Relaxed point defects in MgHf5N6 (C2/m)

Each is one defect in a periodic cell, named by the atoms that it adds and removes. Nearby atoms may have rearranged, and its site needn't be the most stable one. Unless it was free, the lattice is the bulk crystal's, which may come from another functional.

Sc in place of one N atom (Hf30Mg6N35Sc), relaxed in r2SCAN:
72
Lattice="-3.683 0 10.3889 4.5778 -4.7743 10.3823 9.1556 0 20.7646" pbc="T T T"
N -0.047 -0.005 4.042
Hf 0.904 -1.572 5.222
N 1.839 -0.031 6.471
Hf 2.769 -1.592 7.833
N 0.92 -1.565 9.111
N 3.727 -3.259 9.177
Hf 1.886 -3.16 10.423
Hf -0.927 -1.513 10.428
Hf 4.561 -1.411 10.403
N 2.697 -1.491 11.706
Hf 0.938 -1.526 12.988
Hf 3.62 -3.13 13.149
N 1.788 -3.17 14.336
N -0.887 -1.593 14.341
N 4.587 -1.513 14.342
Mg 2.739 -4.755 15.613
Hf 0.003 -3.174 15.633
Hf 5.486 -3.178 15.559
Hf 2.749 -1.559 15.624
N 3.64 -3.182 16.912
N 0.899 -1.572 16.905
N 6.398 -1.569 16.865
Hf 7.295 -3.26 18.116
Hf 4.543 -4.766 18.211
Hf 4.566 -1.535 18.171
Hf 1.836 -0.016 18.185
Hf 1.816 -3.211 18.253
N 8.151 -1.766 19.279
N 5.541 -3.194 19.435
N 2.787 -1.505 19.445
N 8.202 -4.735 19.454
N 2.636 -4.762 19.575
Mg 8.88 -0.503 20.344
Mg 6.409 -4.764 20.787
Hf 3.809 -3.101 20.775
Hf 6.365 -1.594 20.752
Sc 1.437 -3.831 21.546
N 4.677 -4.764 22.071
N 7.336 -3.153 22.08
N 4.604 -1.522 22.091
Hf 2.696 -1.618 23.323
Hf 8.247 -4.756 23.379
Hf 5.498 -3.197 23.376
Hf 8.288 -1.462 23.363
Hf 2.827 -4.758 23.516
N 6.395 -4.753 24.711
N 3.709 -3.175 24.727
N 9.176 -3.168 24.656
N 6.433 -1.556 24.664
Mg 10.078 -4.761 25.941
Hf 7.333 -3.166 25.946
Hf 4.561 -1.567 25.934
Mg 4.591 -4.77 25.992
N 8.259 -4.735 27.242
N 5.484 -3.2 27.25
N 10.96 -3.184 27.247
N 8.237 -1.578 27.271
Hf 11.867 -4.753 28.49
Hf 6.428 -1.584 28.487
Hf 9.167 -3.212 28.585
N 10.055 -4.756 29.893
N 7.326 -3.175 29.858
Mg 8.248 -4.736 31.167
Hf 5.48 -3.234 31.151
N 12.015 -4.742 32.378
N 6.363 -1.491 32.404
N 6.443 -4.714 32.454
N 9.15 -3.163 32.474
Hf 10.093 -4.756 33.752
Hf 7.313 -3.183 33.759
N 8.219 -4.747 35.051
N 10.098 -4.773 37.615

Ir in place of one Mg atom (Hf30IrMg5N36), relaxed in r2SCAN:
72
Lattice="-3.683 0 10.3889 4.5778 -4.7743 10.3823 9.1556 0 20.7646" pbc="T T T"
N -0.034 -0.001 3.912
N 1.828 -0.02 6.442
Hf 2.755 -1.552 7.748
Hf 0.003 -0.007 7.741
N -1.698 -0.077 8.915
N 3.518 -3.118 9.004
N 0.898 -1.586 9.076
N 3.641 -0.019 9.124
Hf -0.972 -1.56 10.408
Mg 1.834 -0.019 10.376
N 2.735 -1.593 11.685
Hf -1.87 -0.014 12.946
Hf 3.628 -3.251 12.968
Hf 0.893 -1.564 12.994
Hf 3.656 -0.003 12.989
N 1.826 -3.206 14.291
N -0.923 -1.563 14.272
N 4.561 -1.575 14.295
N 1.785 -0.009 14.31
Hf 5.488 -3.186 15.549
Hf 2.729 -1.579 15.579
Mg -0.027 -0.005 15.56
Mg 5.479 -0.001 15.596
N 3.629 -3.202 16.874
N 0.899 -1.585 16.883
N 6.381 -1.58 16.868
N 3.669 -0.001 16.852
Hf 7.32 -3.23 18.128
Hf 1.787 -3.227 18.205
Hf 4.577 -1.551 18.16
Hf 7.318 -0.014 18.193
N 8.166 -1.69 19.415
N 5.502 -3.199 19.453
N 2.772 -1.546 19.469
Ir 1.579 -4.353 20.74
Hf 9.138 -3.169 20.765
Hf 3.766 -3.121 20.776
Hf 0.9 -1.625 20.765
Hf 6.459 -1.549 20.761
N 4.627 -4.765 22.029
N 1.817 -0.009 22.044
N 7.307 -3.199 22.073
N 4.565 -1.573 22.083
N 7.207 -0.018 22.107
N 1.803 -3.034 22.262
Hf 8.237 -1.553 23.335
Hf 5.484 -3.222 23.385
Hf 2.719 -1.544 23.419
Hf 5.456 -0.003 23.411
N 3.653 -3.212 24.662
N 9.143 -3.211 24.672
N 6.404 -1.575 24.668
N 3.602 -0.01 24.719
Hf 10.068 -1.608 25.913
Hf 7.303 -3.201 25.95
Hf 4.552 -1.592 25.993
Mg 7.308 -0.009 25.964
N 8.219 -1.588 27.247
N 5.47 -3.214 27.251
N 10.951 -3.203 27.26
Hf 9.144 -3.219 28.548
Hf 6.382 -4.771 28.556
Hf 6.33 -1.562 28.579
N 10.033 -4.766 29.883
N 7.314 -3.178 29.854
Hf 10.993 -3.218 31.149
Mg 8.217 -4.758 31.165
N 9.126 -3.183 32.445
N 6.369 -1.748 32.536
Hf 7.309 -3.224 33.789
Hf 9.125 -3.195 36.369
N 10.08 -4.769 37.632

Ir in place of one Hf atom (Hf29IrMg6N36), relaxed in r2SCAN:
72
Lattice="-3.683 0 10.3889 4.5778 -4.7743 10.3823 9.1556 0 20.7646" pbc="T T T"
Hf 0.939 -1.56 5.212
Hf 2.756 -1.547 7.784
N 3.668 -3.185 9.099
N 0.927 -1.576 9.088
Mg 4.575 -4.772 10.387
Hf -0.93 -1.573 10.397
N 2.749 -1.572 11.702
Hf 3.66 -3.214 12.981
Hf 0.897 -1.547 12.98
N 4.545 -4.772 14.312
N 1.847 -3.183 14.274
N -0.914 -1.575 14.287
N 4.572 -1.572 14.259
Mg 2.745 -4.772 15.574
Hf 5.516 -3.211 15.594
Hf 2.738 -1.582 15.585
N 6.437 -4.772 16.837
N 3.653 -3.185 16.863
N 0.896 -1.568 16.866
N 6.394 -1.576 16.874
Hf 4.566 -4.772 18.178
Hf 1.819 -3.228 18.175
Hf 7.334 -3.224 18.166
Hf 4.565 -1.547 18.178
N 2.698 -4.772 19.508
N 8.213 -4.772 19.514
N 5.505 -3.194 19.471
N 2.741 -1.568 19.484
N 8.246 -1.586 19.481
Mg 6.422 -4.772 20.786
Hf 3.647 -3.198 20.779
Hf 0.901 -1.582 20.765
Hf 6.382 -1.56 20.75
N 4.615 -4.772 22.034
N 1.791 -3.183 22.077
N 7.326 -3.198 22.084
N 4.552 -1.575 22.064
Hf 2.733 -4.772 23.366
Ir 8.238 -4.772 23.362
Hf 5.474 -3.224 23.363
Hf 8.238 -1.557 23.363
Hf 2.742 -1.547 23.37
N 9.15 -3.198 24.642
N 6.416 -4.772 24.664
N 3.664 -3.196 24.669
N 6.425 -1.588 24.656
Mg 10.055 -4.772 25.94
Mg 4.557 -4.772 25.971
Hf 7.315 -3.188 25.968
Hf 4.568 -1.573 25.953
N 8.263 -4.772 27.212
N 5.474 -3.202 27.249
N 8.231 -1.586 27.245
N 10.972 -3.194 27.256
Hf 11.911 -4.772 28.548
Hf 6.397 -4.773 28.557
Hf 9.143 -3.224 28.56
Hf 6.397 -1.543 28.557
N 10.04 -4.773 29.889
N 7.319 -3.202 29.866
Mg 8.236 -4.772 31.144
Hf 5.478 -3.189 31.148
Hf 10.96 -3.211 31.133
N 11.932 -4.772 32.414
N 9.129 -3.195 32.446
N 6.379 -4.772 32.451
N 6.369 -1.588 32.459
Hf 10.061 -4.772 33.749
Hf 7.319 -3.224 33.752
N 8.178 -4.772 35.082
Hf 9.146 -3.197 36.336
N 10.095 -4.773 37.608

Ir in place of one N atom (Hf30IrMg6N35), relaxed in r2SCAN:
72
Lattice="-3.683 0 10.3889 4.5778 -4.7743 10.3823 9.1556 0 20.7646" pbc="T T T"
N -0.046 -0.018 3.981
Hf 0.902 -1.593 5.227
Hf 2.738 -1.552 7.778
N 3.629 -3.19 9.031
N 0.92 -1.572 9.081
N -1.843 -0.035 9.067
Hf 4.492 -1.456 10.281
Hf 1.836 -3.177 10.399
Hf -0.92 -1.558 10.405
N 2.705 -1.536 11.669
N 0.059 -0.004 11.657
Hf 0.926 -1.558 12.989
Hf 3.657 -0.009 12.981
Hf 3.512 -3.214 13.107
Hf -1.761 -0.13 13.111
N 4.582 -1.547 14.319
N 1.79 -3.203 14.351
N -0.892 -1.611 14.353
Hf -0.012 -3.189 15.596
Hf 5.49 -3.19 15.553
Hf 2.74 -1.565 15.597
N 6.436 -4.769 16.834
N 3.642 -3.191 16.88
N 0.892 -1.571 16.893
N 6.406 -1.566 16.864
Hf 7.33 -3.205 18.144
Hf 4.573 -1.538 18.149
Hf 4.575 -4.77 18.159
Hf 1.828 -3.207 18.209
N 5.558 -3.186 19.429
N 8.234 -1.602 19.415
N 2.768 -1.536 19.432
N 8.201 -4.714 19.451
Mg 9.05 -0.19 20.607
Hf 3.806 -3.184 20.659
Mg 6.406 -4.768 20.773
Hf 6.403 -1.568 20.774
Mg 3.644 -0.007 20.776
Ir 1.759 -3.289 21.99
N 7.291 -0.026 22.043
N 7.32 -3.177 22.069
N 4.592 -1.561 22.071
Hf 5.484 -3.225 23.368
Hf 2.756 -1.484 23.428
Hf 8.253 -1.529 23.37
N 6.379 -4.769 24.701
N 3.691 -3.2 24.703
N 9.164 -3.192 24.661
N 6.414 -1.576 24.664
Mg 4.582 -4.767 25.985
Mg 10.062 -4.765 25.965
Hf 7.321 -3.191 25.952
Hf 4.573 -1.59 25.964
Mg 7.312 -0.008 25.991
N 8.261 -4.754 27.232
N 5.483 -3.188 27.251
N 10.964 -3.202 27.262
N 8.223 -1.58 27.258
N 5.509 -0.001 27.252
Hf 6.41 -4.766 28.54
Hf 11.891 -4.747 28.533
Hf 6.425 -1.559 28.536
Hf 9.147 -3.213 28.567
N 10.05 -4.764 29.875
N 7.325 -3.184 29.852
Hf 5.487 -3.18 31.171
N 6.411 -4.742 32.429
N 9.136 -3.193 32.455
N 6.385 -1.641 32.451
Hf 10.064 -4.772 33.754
Hf 7.312 -3.204 33.756
N 8.21 -4.763 35.099
